Relaxed structures: P42/nmc Zn3P2(001) on Amm2 BaTiO3(100)

1 cell of Zn3P2(001) on 4 of BaTiO3(100), with [010] along [011]; the film is strained by +0.5% and +0.2% in the plane and −0.4% along its normal. The learned potential PET-MAD placed the film on the substrate, for up to three pairs of terminations. DFT then relaxed up to 6 Å on each side of the interface, with the rest of the substrate held and the rest of the film rigid, and the same atoms of each slab alone.

The interface (20 Ba, 60 O, 32 P, 20 Ti and 48 Zn atoms), relaxed in r2SCAN+rVV10:
180
Lattice="8.0268 0 0 0.0211 8.0268 0 0 0 57.6" pbc="T T F"
O 2.101 0.146 6.852
O 6.114 0.146 6.852
O 0.157 2.097 6.85
O 4.17 2.097 6.85
O 2.112 4.159 6.852
O 6.125 4.159 6.852
O 0.167 6.111 6.85
O 4.181 6.111 6.85
Ti 1.956 1.95 6.971
Ti 5.97 1.95 6.971
Ti 1.967 5.963 6.971
Ti 5.98 5.963 6.971
Ba 0.008 0.006 8.768
Ba 4.022 0.006 8.768
Ba 0.019 4.019 8.768
Ba 4.032 4.019 8.768
O 2.075 2.068 8.85
O 6.088 2.068 8.85
O 2.085 6.081 8.85
O 6.099 6.081 8.85
O 2.066 0.1 10.837
O 6.08 0.1 10.837
O 0.108 2.064 10.837
O 4.121 2.064 10.837
O 2.077 4.114 10.837
O 6.09 4.114 10.837
O 0.118 6.078 10.837
O 4.132 6.078 10.837
Ti 1.951 1.947 10.853
Ti 5.965 1.947 10.853
Ti 1.962 5.961 10.853
Ti 5.975 5.961 10.853
Ba 0.005 0.005 12.818
Ba 4.019 0.005 12.818
O 2.067 2.062 12.818
O 6.08 2.062 12.818
Ba 0.016 4.019 12.818
Ba 4.029 4.019 12.818
O 2.078 6.075 12.818
O 6.091 6.075 12.818
O 2.055 0.081 14.804
O 6.069 0.081 14.804
Ti 1.97 1.965 14.804
Ti 5.984 1.965 14.804
O 0.087 2.055 14.804
O 4.1 2.055 14.804
O 2.066 4.095 14.804
O 6.08 4.095 14.804
Ti 1.981 5.979 14.804
Ti 5.994 5.979 14.804
O 0.097 6.069 14.804
O 4.111 6.069 14.804
Ba 0.005 0.005 16.789
Ba 4.019 0.005 16.789
O 2.067 2.062 16.789
O 6.08 2.062 16.789
Ba 0.016 4.019 16.789
Ba 4.029 4.019 16.789
O 2.078 6.075 16.789
O 6.091 6.075 16.789
O 2.055 0.081 18.775
O 6.069 0.081 18.775
Ti 1.97 1.965 18.775
Ti 5.984 1.965 18.775
O 0.087 2.055 18.775
O 4.1 2.055 18.775
O 2.066 4.095 18.775
O 6.08 4.095 18.775
Ti 1.981 5.979 18.775
Ti 5.994 5.979 18.775
O 0.097 6.069 18.775
O 4.111 6.069 18.775
Ba 0.008 0.024 20.748
Ba 4.021 0.025 20.747
O 2.068 2.064 20.73
O 6.081 2.064 20.73
Ba 0.018 4.005 20.748
Ba 4.032 4.004 20.747
O 2.074 6.072 20.773
O 6.092 6.072 20.772
O 0.073 2.047 22.744
O 4.087 2.047 22.747
Ti 1.983 5.996 22.743
Ti 5.991 5.996 22.743
O 2.053 0.058 22.774
O 6.066 0.057 22.774
Ti 1.993 1.975 22.794
Ti 6.009 1.975 22.794
O 2.063 4.099 22.776
O 6.076 4.099 22.775
O 0.096 6.066 22.79
O 4.108 6.066 22.772
O 2.065 2.065 24.648
O 6.083 2.064 24.648
Ba 0.014 0.048 24.698
Ba 4.027 0.053 24.696
Ba 0.025 3.984 24.695
Ba 4.039 3.98 24.694
O 2.101 6.082 24.719
O 6.077 6.082 24.719
Zn 2.078 6.038 26.663
Zn 6.051 6.041 26.662
P 0.052 6.022 27.603
P 4.066 6.025 27.685
Zn 0.049 4.41 29.296
Zn 0.065 7.638 29.295
Zn 4.073 4.477 29.482
Zn 4.08 7.576 29.482
P 2.011 0.077 30.394
P 6.106 0.052 30.405
P 6.114 3.947 30.403
P 2.02 3.975 30.399
Zn 2.274 6.039 31.607
Zn 5.883 6.015 31.612
Zn 2.35 2.027 31.662
Zn 5.794 1.999 31.676
Zn 0.067 0.041 32.134
Zn 0.066 3.993 32.135
P 0.06 6.031 33.202
P 4.074 6.023 33.166
P 0.049 2.017 33.301
P 4.064 2.009 33.284
Zn 4.082 4.048 34.388
Zn 4.066 7.997 34.386
Zn 1.813 5.994 34.741
Zn 6.334 6.065 34.744
Zn 1.809 1.989 34.863
Zn 6.317 2.041 34.865
P 6.066 4.097 36.049
P 2.083 7.962 36.047
P 2.137 4.033 36.05
P 6.01 8.026 36.055
Zn 0.017 0.255 37.239
Zn 0.086 3.779 37.239
Zn 4.02 0.264 37.361
Zn 4.106 3.769 37.36
Zn 2.105 6.019 37.712
Zn 6.052 6.041 37.714
P 0.055 2.017 38.804
P 0.066 6.03 38.814
P 4.068 2.018 38.92
P 4.078 6.029 38.93
Zn 2.029 2.029 40.02
Zn 6.107 2.002 40.019
Zn 0.019 4.273 40.37
Zn 0.105 7.779 40.377
Zn 4.038 4.268 40.495
Zn 4.106 7.79 40.497
P 6.141 0.016 41.682
P 2.042 0.083 41.688
P 6.086 3.946 41.684
P 1.985 4.011 41.683
Zn 5.831 5.999 42.869
Zn 2.308 6.053 42.875
Zn 5.813 1.979 42.988
Zn 2.308 2.05 42.996
Zn 0.036 3.988 43.349
Zn 0.053 0.039 43.351
P 4.072 6.022 44.438
P 0.058 6.026 44.452
P 0.048 2.014 44.564
P 4.064 2.009 44.551
Zn 4.08 4.049 45.603
Zn 4.077 7.997 45.608
Zn 1.862 2.003 46.1
Zn 6.265 2.032 46.103
Zn 1.799 6.019 46.057
Zn 6.349 6.053 46.06
P 2.13 4.058 47.319
P 6.005 4.093 47.325
P 2.148 7.975 47.326
P 6.006 8.01 47.325
Zn 0.046 0.375 48.175
Zn 0.051 3.67 48.19
Zn 4.053 0.414 48.504
Zn 4.07 3.678 48.494
P 0.054 2.016 49.896
P 4.067 2.064 50.194
Zn 2.007 1.924 50.799
Zn 6.127 1.915 50.794

The strained slab of P42/nmc Zn3P2(001) alone (32 P and 48 Zn atoms), relaxed in r2SCAN+rVV10:
80
Lattice="8.0268 0 0 0.0211 8.0268 0 0 0 38.4" pbc="T T F"
Zn 2.117 5.959 7.236
Zn 6.024 5.967 7.242
P 0.058 6.057 7.845
P 4.069 6.026 8.133
Zn 0.049 4.429 9.558
Zn 0.067 7.668 9.564
Zn 4.058 4.41 9.873
Zn 4.066 7.656 9.862
P 6.128 0.047 10.736
P 1.977 0.078 10.744
P 1.978 3.986 10.746
P 6.141 3.958 10.731
Zn 5.878 6.016 11.947
Zn 2.297 2.034 12.021
Zn 5.794 2.003 12.002
Zn 2.244 6.042 11.956
Zn 0.023 0.035 12.476
Zn 0.022 3.987 12.47
P 0.052 6.024 13.54
P 4.068 6.022 13.491
P 0.042 2.012 13.643
P 4.057 2.009 13.611
Zn 4.076 4.048 14.715
Zn 4.059 7.997 14.713
Zn 1.807 5.994 15.069
Zn 6.327 6.065 15.071
Zn 1.803 1.989 15.19
Zn 6.311 2.04 15.192
P 2.131 4.032 16.378
P 6.06 4.097 16.377
P 2.077 7.962 16.374
P 6.004 8.025 16.382
Zn 0.011 0.254 17.567
Zn 0.079 3.779 17.566
Zn 4.014 0.263 17.689
Zn 4.1 3.769 17.687
Zn 2.099 6.018 18.04
Zn 6.046 6.04 18.042
P 0.049 2.016 19.132
P 0.06 6.03 19.142
P 4.061 2.018 19.247
P 4.072 6.029 19.257
Zn 2.022 2.028 20.347
Zn 6.101 2.002 20.346
Zn 0.012 4.272 20.698
Zn 0.099 7.779 20.704
Zn 4.032 4.267 20.823
Zn 4.1 7.789 20.824
P 6.135 0.015 22.009
P 2.035 0.082 22.015
P 6.08 3.946 22.011
P 1.978 4.01 22.011
Zn 5.824 5.999 23.197
Zn 2.301 6.052 23.202
Zn 2.301 2.05 23.323
Zn 5.806 1.978 23.316
Zn 0.047 0.038 23.679
Zn 0.03 3.987 23.676
P 0.052 6.026 24.779
P 4.066 6.022 24.765
P 0.041 2.014 24.891
P 4.057 2.009 24.878
Zn 4.074 4.048 25.93
Zn 4.07 7.996 25.936
Zn 1.856 2.002 26.427
Zn 6.259 2.032 26.43
Zn 1.792 6.018 26.384
Zn 6.343 6.052 26.387
P 2.124 4.057 27.646
P 5.999 4.092 27.653
P 2.142 7.975 27.653
P 6 8.01 27.652
Zn 0.04 0.374 28.502
Zn 0.045 3.669 28.517
Zn 4.047 0.414 28.831
Zn 4.063 3.677 28.821
P 0.048 2.016 30.223
P 4.061 2.063 30.521
Zn 2.001 1.923 31.126
Zn 6.121 1.915 31.122

The interface (20 Ba, 60 O, 32 P, 20 Ti and 48 Zn atoms), relaxed in r2SCAN+rVV10:
180
Lattice="8.0268 0 0 0.0211 8.0268 0 0 0 57.6" pbc="T T F"
O 2.067 2.065 6.897
O 6.081 2.065 6.897
Ba 0.015 4.011 6.945
Ba 4.028 4.011 6.945
O 2.078 6.078 6.897
O 6.091 6.078 6.897
Ba 0.026 8.024 6.945
Ba 4.039 8.024 6.945
O 2.048 0.068 8.804
O 6.061 0.068 8.804
O 0.071 2.046 8.804
Ti 1.984 1.973 8.79
O 4.084 2.046 8.804
Ti 5.997 1.973 8.79
O 2.058 4.082 8.804
O 6.072 4.082 8.804
Ti 1.995 5.986 8.79
Ti 6.008 5.986 8.79
O 0.081 6.06 8.804
O 4.095 6.06 8.804
Ba 0.006 0.003 10.841
Ba 4.019 0.003 10.841
O 2.067 2.062 10.832
O 6.08 2.062 10.832
Ba 0.017 4.017 10.841
Ba 4.03 4.017 10.841
O 2.077 6.075 10.832
O 6.09 6.075 10.832
O 2.055 0.081 12.802
O 6.069 0.081 12.802
Ti 1.97 1.965 12.802
Ti 5.984 1.965 12.802
O 0.087 2.055 12.802
O 4.1 2.055 12.802
O 2.066 4.095 12.802
O 6.08 4.095 12.802
Ti 1.981 5.979 12.802
Ti 5.994 5.979 12.802
O 0.097 6.069 12.802
O 4.111 6.069 12.802
Ba 0.005 0.005 14.788
Ba 4.019 0.005 14.788
O 2.067 2.062 14.788
O 6.08 2.062 14.788
Ba 0.016 4.019 14.788
Ba 4.029 4.019 14.788
O 2.078 6.075 14.788
O 6.091 6.075 14.788
O 2.055 0.081 16.774
O 6.069 0.081 16.774
Ti 1.97 1.965 16.774
Ti 5.984 1.965 16.774
O 0.087 2.055 16.774
O 4.1 2.055 16.774
O 2.066 4.095 16.774
O 6.08 4.095 16.774
Ti 1.981 5.979 16.774
Ti 5.994 5.979 16.774
O 0.097 6.069 16.774
O 4.111 6.069 16.774
Ba 0.005 0.005 18.76
Ba 4.019 0.005 18.76
O 2.067 2.062 18.76
O 6.08 2.062 18.76
Ba 0.016 4.019 18.76
Ba 4.029 4.019 18.76
O 2.078 6.075 18.76
O 6.091 6.075 18.76
O 2.062 0.098 20.746
O 6.075 0.096 20.745
Ti 1.965 1.956 20.709
Ti 5.979 1.955 20.71
O 0.099 2.062 20.744
O 4.112 2.061 20.744
O 2.074 4.106 20.746
O 6.087 4.107 20.746
Ti 1.978 5.97 20.735
Ti 5.992 5.97 20.724
O 0.109 6.075 20.751
O 4.124 6.075 20.751
O 2.071 2.081 22.736
O 6.084 2.077 22.736
O 6.092 6.079 22.747
Ba 0.018 0.009 22.787
Ba 4.026 0.008 22.787
Ba 0.039 4.017 22.777
Ba 4.047 4.018 22.777
O 2.078 6.08 22.751
Ti 1.955 1.942 24.601
Ti 5.968 1.941 24.6
Ti 6.079 5.929 24.643
O 6.09 0.147 24.699
O 2.076 0.151 24.695
O 0.138 2.105 24.724
O 4.151 2.104 24.724
O 2.088 4.16 24.726
O 6.101 4.157 24.716
Ti 2.065 5.931 24.674
O 0.07 6.112 24.7
O 4.097 6.112 24.701
Zn 0.041 6.438 26.632
Zn 4.104 6.433 26.633
P 2.073 6.329 27.529
P 6.087 6.344 27.63
Zn 2.071 4.672 29.162
Zn 2.087 7.993 29.164
Zn 6.088 4.734 29.338
Zn 6.096 7.947 29.351
P 0.102 0.349 30.321
P 4.027 0.377 30.318
P 0.106 4.252 30.309
P 4.038 4.28 30.312
Zn 4.299 6.338 31.504
Zn 7.886 6.313 31.504
Zn 4.363 2.331 31.567
Zn 7.801 2.302 31.567
Zn 2.069 0.34 32.039
Zn 2.067 4.291 32.028
P 2.078 6.327 33.116
P 6.093 6.321 33.082
P 2.068 2.318 33.218
P 6.082 2.308 33.19
Zn 6.063 0.269 34.292
Zn 6.101 4.347 34.294
Zn 3.832 6.293 34.647
Zn 0.326 6.364 34.65
Zn 0.309 2.339 34.771
Zn 3.828 2.288 34.769
P 4.081 0.234 35.953
P 8.008 0.297 35.961
P 4.156 4.331 35.956
P 0.059 4.396 35.955
Zn 2.036 0.553 37.145
Zn 2.105 4.078 37.145
Zn 6.039 0.562 37.267
Zn 6.125 4.068 37.266
Zn 0.045 6.339 37.62
Zn 4.124 6.317 37.618
P 2.074 2.315 38.71
P 2.085 6.329 38.72
P 6.087 2.317 38.826
P 6.097 6.328 38.836
Zn 0.099 2.3 39.925
Zn 4.048 2.327 39.926
Zn 2.103 0.051 40.282
Zn 2.038 4.571 40.276
Zn 6.104 0.061 40.403
Zn 6.058 4.566 40.401
P 0.133 0.314 41.588
P 4.061 0.381 41.594
P 0.079 4.245 41.59
P 4.004 4.309 41.589
Zn 7.85 6.298 42.775
Zn 4.327 6.351 42.781
Zn 4.327 2.348 42.902
Zn 7.832 2.277 42.894
Zn 2.072 0.338 43.257
Zn 2.055 4.287 43.255
P 6.091 6.321 44.344
P 2.077 6.325 44.358
P 2.067 2.313 44.469
P 6.082 2.308 44.457
Zn 6.074 0.268 45.514
Zn 6.099 4.347 45.509
Zn 0.257 2.331 46.009
Zn 3.881 2.301 46.006
Zn 3.818 6.317 45.963
Zn 0.342 6.351 45.966
P 4.146 0.247 47.232
P 8.004 0.282 47.231
P 4.149 4.356 47.225
P 8.024 4.391 47.231
Zn 2.066 0.673 48.081
Zn 2.07 3.968 48.096
Zn 6.072 0.713 48.41
Zn 6.089 3.976 48.4
P 2.073 2.315 49.802
P 6.086 2.362 50.1
Zn 0.119 2.214 50.7
Zn 4.026 2.222 50.705

The interface (20 Ba, 60 O, 32 P, 20 Ti and 48 Zn atoms), relaxed in r2SCAN+rVV10:
180
Lattice="8.0268 0 0 0.0211 8.0268 0 0 0 57.6" pbc="T T F"
O 2.067 2.065 7.095
O 6.081 2.065 7.095
Ba 0.015 4.011 7.143
Ba 4.028 4.011 7.143
O 2.078 6.078 7.095
O 6.091 6.078 7.095
Ba 0.026 8.024 7.143
Ba 4.039 8.024 7.143
O 2.048 0.068 9.002
O 6.061 0.068 9.002
O 0.071 2.046 9.002
Ti 1.984 1.973 8.988
O 4.084 2.046 9.002
Ti 5.997 1.973 8.988
O 2.058 4.082 9.002
O 6.072 4.082 9.002
Ti 1.995 5.986 8.988
Ti 6.008 5.986 8.988
O 0.081 6.06 9.002
O 4.095 6.06 9.002
Ba 0.006 0.003 11.039
Ba 4.019 0.003 11.039
O 2.067 2.062 11.03
O 6.08 2.062 11.03
Ba 0.017 4.017 11.039
Ba 4.03 4.017 11.039
O 2.077 6.075 11.03
O 6.09 6.075 11.03
O 2.055 0.081 13
O 6.069 0.081 13
Ti 1.97 1.965 13
Ti 5.984 1.965 13
O 0.087 2.055 13
O 4.1 2.055 13
O 2.066 4.095 13
O 6.08 4.095 13
Ti 1.981 5.979 13
Ti 5.994 5.979 13
O 0.097 6.069 13
O 4.111 6.069 13
Ba 0.005 0.005 14.986
Ba 4.019 0.005 14.986
O 2.067 2.062 14.986
O 6.08 2.062 14.986
Ba 0.016 4.019 14.986
Ba 4.029 4.019 14.986
O 2.078 6.075 14.986
O 6.091 6.075 14.986
O 2.055 0.081 16.972
O 6.069 0.081 16.972
Ti 1.97 1.965 16.972
Ti 5.984 1.965 16.972
O 0.087 2.055 16.972
O 4.1 2.055 16.972
O 2.066 4.095 16.972
O 6.08 4.095 16.972
Ti 1.981 5.979 16.972
Ti 5.994 5.979 16.972
O 0.097 6.069 16.972
O 4.111 6.069 16.972
Ba 0.005 0.005 18.958
Ba 4.019 0.005 18.958
O 2.067 2.062 18.958
O 6.08 2.062 18.958
Ba 0.016 4.019 18.958
Ba 4.029 4.019 18.958
O 2.078 6.075 18.958
O 6.091 6.075 18.958
O 2.063 0.095 20.943
O 6.077 0.095 20.943
Ti 1.968 1.957 20.93
Ti 5.981 1.957 20.92
O 0.099 2.062 20.949
O 4.114 2.062 20.948
O 2.073 4.112 20.944
O 6.086 4.111 20.944
Ti 1.975 5.971 20.907
Ti 5.989 5.971 20.907
O 0.11 6.077 20.941
O 4.123 6.077 20.941
O 6.082 2.066 22.947
O 2.083 6.102 22.931
O 6.096 6.098 22.932
Ba 0.029 0.008 22.976
Ba 4.037 0.008 22.976
O 2.068 2.068 22.951
Ba 0.028 4.027 22.982
Ba 4.038 4.026 22.982
Ti 6.07 1.917 24.841
Ti 1.966 5.961 24.796
Ti 5.979 5.961 24.796
O 6.091 0.146 24.919
O 2.078 0.151 24.928
Ti 2.055 1.921 24.869
O 0.061 2.107 24.898
O 4.087 2.108 24.899
O 2.088 4.172 24.884
O 6.101 4.169 24.89
O 0.149 6.121 24.922
O 4.161 6.12 24.921
Zn 0.034 2.53 26.814
Zn 4.094 2.527 26.815
P 2.064 2.419 27.715
P 6.079 2.437 27.811
Zn 2.07 0.806 29.386
Zn 2.071 4.054 29.381
Zn 6.088 0.866 29.55
Zn 6.083 4.013 29.558
P 0.103 0.388 30.532
P 4.04 0.417 30.538
P 0.106 4.442 30.541
P 4.035 4.47 30.532
Zn 7.842 6.434 31.723
Zn 4.353 6.455 31.721
Zn 4.323 2.446 31.785
Zn 7.85 2.411 31.787
Zn 2.076 0.446 32.242
Zn 2.074 4.424 32.251
P 6.096 6.44 33.316
P 2.081 6.45 33.339
P 2.071 2.433 33.419
P 6.086 2.427 33.4
Zn 6.067 0.388 34.502
Zn 6.104 4.466 34.504
Zn 3.835 6.412 34.857
Zn 0.329 6.483 34.86
Zn 3.831 2.407 34.979
Zn 0.312 2.458 34.981
P 4.084 0.353 36.163
P 8.011 0.417 36.171
P 0.062 4.515 36.165
P 4.16 4.45 36.166
Zn 2.039 0.672 37.355
Zn 2.108 4.197 37.355
Zn 6.042 0.681 37.477
Zn 6.129 4.187 37.476
Zn 4.127 6.436 37.828
Zn 0.048 6.458 37.831
P 2.077 2.434 38.92
P 2.088 6.448 38.93
P 6.09 2.436 39.036
P 6.101 6.447 39.046
Zn 0.102 2.42 40.135
Zn 4.051 2.446 40.136
Zn 2.106 0.17 40.492
Zn 2.041 4.69 40.486
Zn 6.107 0.18 40.613
Zn 6.061 4.685 40.611
P 0.137 0.433 41.798
P 4.064 0.5 41.804
P 0.082 4.364 41.8
P 4.007 4.428 41.8
Zn 7.853 6.417 42.985
Zn 4.33 6.471 42.991
Zn 7.835 2.396 43.104
Zn 4.33 2.468 43.112
Zn 2.075 0.457 43.467
Zn 2.058 4.406 43.465
P 2.081 6.444 44.568
P 6.094 6.44 44.554
P 2.07 2.432 44.68
P 6.086 2.427 44.667
Zn 6.034 4.46 45.699
Zn 6.035 0.395 45.775
Zn 0.282 6.513 46.128
Zn 3.847 6.464 46.148
Zn 0.295 2.401 46.238
Zn 3.792 2.345 46.272
P 0.029 4.45 47.391
P 4.127 4.391 47.387
P 4.15 0.386 47.484
P 7.988 0.444 47.464
Zn 2.097 5.006 48.286
Zn 2.058 7.963 48.348
Zn 6.065 4.867 48.543
Zn 6.11 7.896 48.703
Zn 0.079 5.53 49.875
Zn 4.073 5.656 49.988
P 2.049 6.538 50.21
P 6.118 6.391 50.498

The strained slab of P42/nmc Zn3P2(001) alone (32 P and 48 Zn atoms), relaxed in r2SCAN+rVV10:
80
Lattice="8.0268 0 0 0.0211 8.0268 0 0 0 38.4" pbc="T T F"
P 2.161 2.401 7.689
Zn 0.037 1.86 7.881
P 5.966 2.499 7.926
Zn 4.061 1.382 8.406
Zn 2.07 3.905 9.494
Zn 1.923 0.914 9.635
Zn 6.089 3.934 9.79
Zn 6.175 1.035 9.864
P 4.033 0.447 10.749
P 0.14 4.4 10.713
P 4.006 4.468 10.682
P 0.086 0.346 10.856
Zn 4.38 6.428 11.871
Zn 4.316 2.51 12.021
Zn 7.875 6.331 11.98
Zn 7.892 2.441 12.056
Zn 2.128 4.459 12.405
Zn 2.065 0.473 12.505
P 6.076 6.438 13.505
P 2.089 6.462 13.545
P 6.086 2.428 13.613
P 2.085 2.483 13.62
Zn 6.067 0.389 14.715
Zn 6.105 4.467 14.717
Zn 3.836 6.413 15.07
Zn 0.33 6.484 15.072
Zn 3.832 2.408 15.191
Zn 0.313 2.459 15.194
P 4.085 0.354 16.376
P 8.011 0.418 16.384
P 0.062 4.516 16.378
P 4.16 4.451 16.379
Zn 2.04 0.673 17.568
Zn 2.108 4.198 17.568
Zn 6.043 0.682 17.69
Zn 6.129 4.188 17.689
Zn 4.128 6.437 18.041
Zn 0.048 6.459 18.043
P 2.078 2.436 19.133
P 2.089 6.449 19.143
P 6.09 2.437 19.249
P 6.101 6.448 19.259
Zn 0.103 2.421 20.347
Zn 4.051 2.447 20.349
Zn 2.107 0.171 20.705
Zn 2.041 4.691 20.699
Zn 6.107 0.181 20.826
Zn 6.061 4.686 20.824
P 0.137 0.434 22.01
P 4.064 0.501 22.017
P 0.082 4.365 22.013
P 4.007 4.429 22.012
Zn 7.853 6.418 23.198
Zn 4.331 6.472 23.204
Zn 7.835 2.397 23.317
Zn 4.33 2.469 23.325
Zn 2.076 0.458 23.68
Zn 2.059 4.407 23.677
P 2.081 6.445 24.78
P 6.094 6.441 24.767
P 2.07 2.433 24.892
P 6.086 2.428 24.88
Zn 6.035 4.461 25.912
Zn 6.036 0.396 25.987
Zn 0.282 6.514 26.341
Zn 3.847 6.465 26.361
Zn 3.792 2.346 26.484
Zn 0.296 2.402 26.451
P 4.127 4.392 27.6
P 0.029 4.451 27.604
P 4.15 0.387 27.697
P 7.988 0.445 27.676
Zn 2.098 5.008 28.499
Zn 2.059 7.964 28.561
Zn 6.066 4.868 28.756
Zn 6.111 7.897 28.916
Zn 0.08 5.531 30.088
Zn 4.073 5.657 30.2
P 2.049 6.539 30.423
P 6.119 6.392 30.711
